Relaxed point defects in SmYGe2 (Pmn21)

Each is one defect in a periodic cell, named by the atoms that it adds and removes. Nearby atoms may have rearranged, and its site needn't be the most stable one. Unless it was free, the lattice is the bulk crystal's, which may come from another functional.

One Sm vacancy (Ge24Sm11Y12), relaxed in r2SCAN:
47
Lattice="0 8.0652 -5.8383 0 16.1304 0 11.9149 0 0" pbc="T T T"
Sm 0 7.501 -5.181
Sm 3.979 7.499 -5.149
Sm 7.936 7.499 -5.149
Sm 3.977 15.57 -5.149
Sm 7.938 15.57 -5.149
Ge 1.951 17.834 -5.075
Ge 9.964 17.834 -5.075
Ge 1.983 9.771 -5.032
Ge 5.957 9.794 -5.015
Ge 9.932 9.771 -5.032
Ge 5.957 17.85 -4.989
Ge 5.957 5.672 -3.764
Ge 1.98 5.702 -3.732
Ge 9.935 5.702 -3.732
Ge 5.957 13.747 -3.748
Ge 1.955 13.804 -3.719
Ge 9.96 13.804 -3.719
Y 0 11.503 -3.588
Y 3.95 11.539 -3.609
Y 7.965 11.539 -3.609
Y 0 19.628 -3.618
Y 3.955 19.607 -3.614
Y 7.959 19.607 -3.614
Sm 1.964 16.675 -2.293
Sm 9.951 16.675 -2.293
Ge 0 6.328 -2.156
Sm 1.953 8.624 -2.197
Sm 5.957 8.627 -2.227
Sm 9.962 8.624 -2.197
Sm 5.957 16.687 -2.221
Ge 3.937 6.355 -2.072
Ge 7.978 6.355 -2.072
Ge 0 14.379 -2.106
Ge 3.956 14.398 -2.1
Ge 7.959 14.398 -2.1
Ge 0 2.383 -0.829
Ge 3.954 2.375 -0.83
Ge 7.961 2.375 -0.83
Ge 0 10.451 -0.803
Ge 3.962 10.452 -0.812
Ge 7.953 10.452 -0.812
Y 1.965 4.616 -0.674
Y 5.957 4.587 -0.703
Y 9.95 4.616 -0.674
Y 1.969 12.657 -0.692
Y 5.957 12.656 -0.695
Y 9.946 12.657 -0.692

One Y vacancy (Ge24Sm12Y11), relaxed in r2SCAN:
47
Lattice="0 8.0652 -5.8383 0 16.1304 0 11.9149 0 0" pbc="T T T"
Sm 0 7.467 -5.183
Sm 3.953 7.501 -5.163
Sm 7.962 7.501 -5.163
Sm 3.954 15.567 -5.159
Sm 7.961 15.567 -5.159
Sm 0 15.58 -5.144
Ge 1.964 9.838 -5.049
Ge 5.957 9.774 -5.018
Ge 9.951 9.838 -5.049
Ge 5.957 17.836 -4.998
Ge 1.98 17.861 -5.023
Ge 9.935 17.861 -5.023
Ge 5.957 13.761 -3.77
Ge 1.983 5.683 -3.728
Ge 5.957 5.699 -3.744
Ge 9.932 5.683 -3.728
Ge 1.962 13.725 -3.678
Ge 9.953 13.725 -3.678
Y 3.987 11.544 -3.627
Y 7.928 11.544 -3.627
Y 0 19.609 -3.586
Y 3.983 19.605 -3.622
Y 7.932 19.605 -3.622
Sm 1.963 8.665 -2.261
Sm 9.952 8.665 -2.261
Sm 5.957 8.626 -2.23
Sm 1.97 16.695 -2.238
Sm 5.957 16.695 -2.241
Sm 9.945 16.695 -2.238
Ge 0 6.357 -2.08
Ge 3.954 6.35 -2.094
Ge 7.961 6.35 -2.094
Ge 0 14.41 -2.128
Ge 3.961 14.422 -2.111
Ge 7.953 14.422 -2.111
Ge 0 2.347 -0.821
Ge 3.961 2.363 -0.827
Ge 7.954 2.363 -0.827
Ge 3.942 10.451 -0.849
Ge 7.973 10.451 -0.849
Y 1.978 4.571 -0.654
Y 5.957 4.586 -0.712
Y 9.937 4.571 -0.654
Ge 0 10.419 -0.743
Y 1.961 12.651 -0.725
Y 5.957 12.653 -0.703
Y 9.954 12.651 -0.725

One Ge vacancy (Ge23Sm12Y12), relaxed in r2SCAN:
47
Lattice="0 8.0652 -5.8383 0 16.1304 0 11.9149 0 0" pbc="T T T"
Sm 3.959 7.5 -5.154
Sm 7.956 7.5 -5.154
Sm 0 7.53 -5.111
Sm 0 15.529 -5.113
Sm 3.955 15.544 -5.147
Sm 7.96 15.544 -5.147
Ge 1.99 9.8 -5.011
Ge 5.957 9.781 -5.031
Ge 9.925 9.8 -5.011
Ge 5.957 17.84 -5.031
Ge 1.977 17.85 -5.026
Ge 9.938 17.85 -5.026
Ge 5.957 13.741 -3.77
Ge 1.984 5.691 -3.736
Ge 5.957 5.681 -3.74
Ge 9.931 5.691 -3.736
Ge 1.981 13.767 -3.68
Ge 9.934 13.767 -3.68
Y 0 11.572 -3.623
Y 3.968 11.561 -3.629
Y 7.947 11.561 -3.629
Y 0 19.603 -3.624
Y 3.966 19.602 -3.623
Y 7.949 19.602 -3.623
Sm 1.978 8.634 -2.227
Sm 5.957 8.629 -2.244
Sm 9.937 8.634 -2.227
Sm 2.014 16.662 -2.228
Sm 5.957 16.695 -2.245
Sm 9.901 16.662 -2.228
Ge 3.971 6.346 -2.1
Ge 7.944 6.346 -2.1
Ge 0 6.355 -2.079
Ge 3.987 14.408 -2.12
Ge 7.928 14.408 -2.12
Ge 0 2.33 -0.847
Ge 3.965 2.369 -0.831
Ge 7.95 2.369 -0.831
Ge 0 10.508 -0.846
Ge 3.974 10.452 -0.821
Ge 7.941 10.452 -0.821
Y 1.98 4.585 -0.686
Y 5.957 4.579 -0.714
Y 9.935 4.585 -0.686
Y 2.034 12.688 -0.706
Y 5.957 12.661 -0.7
Y 9.881 12.688 -0.706
